Relaxed structures from a DFT study of the aqueous equilibrium [MnF(H2O)5]²⁺ + F⁻ ⇌ [MnF2(H2O)4]⁺ + H2O

They can include metastable forms and fragments. Learned potentials proposed many of the starting structures.

A dissolved species (2 F, 8 H, 1 Mn and 4 O atoms, charge +1, quintet), relaxed in B3LYP-D4 in a continuum of water:
15
pbc="F F F"
Mn -0.07 0.122 0.009
F 1.461 1.018 -0.249
F -1.608 -0.762 0.269
O -0.584 1.454 1.587
O 0.908 -1.154 1.409
O 0.421 -1.194 -1.596
O -1.053 1.422 -1.357
H -1.176 1.091 2.267
H 0.161 1.851 2.068
H 1.858 -1.3 1.259
H 0.518 -2.037 1.525
H 1.37 -1.293 -1.786
H 0.067 -2.097 -1.531
H -0.482 1.851 -2.017
H -1.79 1.031 -1.855

A dissolved species (2 F, 8 H, 1 Mn and 4 O atoms, charge +1, quintet), relaxed in B3LYP-D4 in a continuum of water:
15
pbc="F F F"
Mn -0.084 0.097 -0.058
F -0.357 -0.973 -1.47
F 0.181 1.178 1.346
O 0.116 1.758 -1.368
O -0.333 -1.561 1.257
O 2.013 -0.27 -0.188
O -2.174 0.489 0.054
H 0.676 2.484 -1.046
H -0.112 -2.434 0.89
H -2.511 0.735 0.932
H 2.505 -0.204 0.648
H -2.753 -0.224 -0.263
H 0.13 -1.506 2.11
H 2.268 -1.122 -0.579
H 0.433 1.554 -2.265

A dissolved species with 12 outer waters (2 F, 32 H, 1 Mn and 16 O atoms, charge +1, quintet), relaxed in B3LYP-D4 in a continuum of water:
51
pbc="F F F"
Mn -0.457 0.695 -0.41
F 0.87 1.801 -1.041
F -1.779 -0.358 0.182
O -0.896 2.128 1.173
O 0.856 -0.295 0.843
O 0.046 -0.706 -2.014
O -1.806 1.609 -1.645
H -1.299 1.662 1.944
H -0.09 2.568 1.545
H 1.81 -0.347 0.548
H 0.561 -1.228 1.049
H 1.003 -0.689 -2.249
H -0.165 -1.642 -1.769
H -1.355 2.127 -2.362
H -2.433 0.962 -2.095
O -3.472 -0.085 -2.804
H -3.254 -0.183 -3.743
H -3.406 -1 -2.425
O 1.085 0.647 3.523
H 1.08 0.233 2.634
H 1.266 1.589 3.31
O 1.401 3.128 2.298
H 1.508 4.047 2.587
H 2.122 2.954 1.639
O -3.342 -2.561 -1.681
H -3.721 -3.265 -2.227
H -2.413 -2.843 -1.501
O -0.704 -3.168 -1.157
H -0.47 -3.133 -0.195
H -0.32 -3.988 -1.502
O 2.752 -0.565 -2.616
H 2.965 0.228 -3.135
H 3.103 -1.307 -3.135
O -1.626 0.65 3.406
H -2.069 1.081 4.152
H -0.656 0.655 3.624
O -0.055 -2.726 1.444
H -0.816 -2.535 2.061
H 0.549 -3.311 1.927
O -2.132 -2.028 2.998
H -1.997 -1.069 3.2
H -2.176 -2.466 3.862
O -0.18 2.995 -3.305
H 0.514 2.688 -2.69
H 0.019 2.557 -4.147
O 3.389 -0.338 0.045
H 3.301 -0.473 -0.929
H 3.954 -1.056 0.369
O 3.128 2.465 0.304
H 2.357 2.349 -0.289
H 3.451 1.546 0.397
